Relaxed structures from a DFT study of these cases:
- solid Fe(C5H4Me)2; molecular crystal, 4 formula units per primitive cell
- gaseous Fe(C5H4Me)2; 4 formula units per primitive cell

They can include metastable forms, forms that only their symmetry keeps from distorting, and reference structures, such as a clean host or a free molecule. Many lattices were held, and may come from another functional.

The crystal (FeC12H14), relaxed in rev-vdW-DF2 with the lattice free:
{"group": "P2_1/c", "cell": {"a": 12.142, "b": 7.394, "c": 10.766, "beta": 103.88}, "sites": [["C", "4e", 0.0822, 0.7491, 0.0449], ["C", "4e", 0.1381, 0.0746, 0.7843], ["C", "4e", 0.1882, 0.6864, 0.0106], ["C", "4e", 0.1978, 0.5561, 0.9144], ["C", "4e", 0.2384, 0.1272, 0.7345], ["C", "4e", 0.2405, 0.2398, 0.1378], ["C", "4e", 0.3002, 0.7455, 0.5646], ["C", "4e", 0.3147, 0.5441, 0.9096], ["C", "4e", 0.3522, 0.0605, 0.7794], ["C", "4e", 0.3545, 0.2248, 0.1228], ["C", "4e", 0.3783, 0.6674, 0.0028], ["C", "4e", 0.4237, 0.1517, 0.7109], ["Fe", "4e", 0.2969, 0.0177, 0.5879], ["H", "4e", 0.0181, 0.641, 0.034], ["H", "4e", 0.0431, 0.6379, 0.4823], ["H", "4e", 0.0581, 0.0977, 0.7123], ["H", "4e", 0.1003, 0.7021, 0.6445], ["H", "4e", 0.1285, 0.0232, 0.3566], ["H", "4e", 0.1353, 0.156, 0.8696], ["H", "4e", 0.1425, 0.5688, 0.3129], ["H", "4e", 0.1673, 0.1641, 0.0845], ["H", "4e", 0.3209, 0.6473, 0.642], ["H", "4e", 0.3488, 0.0474, 0.3489], ["H", "4e", 0.378, 0.5463, 0.3503], ["H", "4e", 0.3825, 0.1385, 0.0543], ["H", "4e", 0.47, 0.6863, 0.0257], ["H", "4e", 0.4863, 0.6277, 0.7792]]}

A free molecule (12 C, 1 Fe and 14 H atoms), relaxed in rev-vdW-DF2:
27
pbc="F F F"
H 2.127 -1.879 2.27
H 1.94 -0.118 2.126
H 0.549 -1.128 2.593
H -0.942 0.913 2.564
H 0.449 1.923 2.097
H -1.175 2.638 2.206
H 1.458 -0.928 -2.839
H -0.661 -2.467 -2.127
H -0.403 1.619 -2.875
H -2.522 0.08 -2.163
H 2.664 -0.067 -0.565
H -0.757 -2.551 0.584
H 0.753 2.548 -0.602
H -2.668 0.064 0.547
C 1.438 -1.08 1.946
C -0.618 1.733 1.906
C 1.161 -1.178 -1.823
C 0.042 -1.99 -1.447
C -0.745 1.43 -1.859
C -1.864 0.617 -1.483
C 1.795 -0.721 -0.621
C -0.01 -2.031 -0.015
C -0.133 1.917 -0.658
C -1.938 0.607 -0.052
C 1.075 -1.247 0.506
C -0.868 1.412 0.468
Fe -0.146 -0.116 -0.685

A free molecule (12 C, 1 Fe and 14 H atoms), relaxed in rev-vdW-DF2:
27
pbc="F F F"
H -2.205 -1.946 -2.177
H -2.55 -0.508 -1.193
H -1.406 -0.404 -2.556
H -2.112 1.846 -0.561
H -2.273 1.459 1.172
H -1.824 3.102 0.662
H 0.828 -2.249 2.118
H 2.548 -2.211 0.02
H 2.665 0.715 1.94
H 2.882 1.184 -0.723
H -1.629 -1.56 1.194
H 1.147 -1.494 -2.192
H 0.081 1.141 2.654
H 0.432 1.903 -1.645
C -1.753 -1.044 -1.73
C -1.686 2.03 0.437
C 0.572 -2.027 1.084
C 1.48 -2.007 -0.024
C 1.865 1.048 1.282
C 1.98 1.295 -0.125
C -0.725 -1.662 0.596
C 0.74 -1.627 -1.19
C 0.501 1.271 1.657
C 0.686 1.673 -0.611
C -0.629 -1.409 -0.814
C -0.238 1.658 0.488
Fe 0.623 -0.179 0.234
